Relaxed crystal structures

Ga2GeSe (I-42d), relaxed in vdW-DF-cx:
{"group": "I-42d", "cell": {"a": 5.737, "c": 11.607}, "sites": [["Ga", "8d", 0.2286, 0.25, 0.125], ["Ge", "4a", 0, 0, 0], ["Se", "4b", 0, 0, 0.5]]}

Al5As3Se3 (Cm), relaxed in r2SCAN+rVV10:
{"group": "Cm", "cell": {"a": 6.808, "b": 11.822, "c": 6.832, "beta": 109.56}, "sites": [["Al", "4b", 0, 0.3402, 0], ["Al", "2a", 0.4954, 0, 0.5312], ["Al", "4b", 0.4954, 0.3341, 0.5172], ["As", "4b", 0.1144, 0.3335, 0.3829], ["As", "2a", 0.6588, 0, 0.8994], ["Se", "2a", 0.1139, 0, 0.3789], ["Se", "4b", 0.6188, 0.3381, 0.893]]}
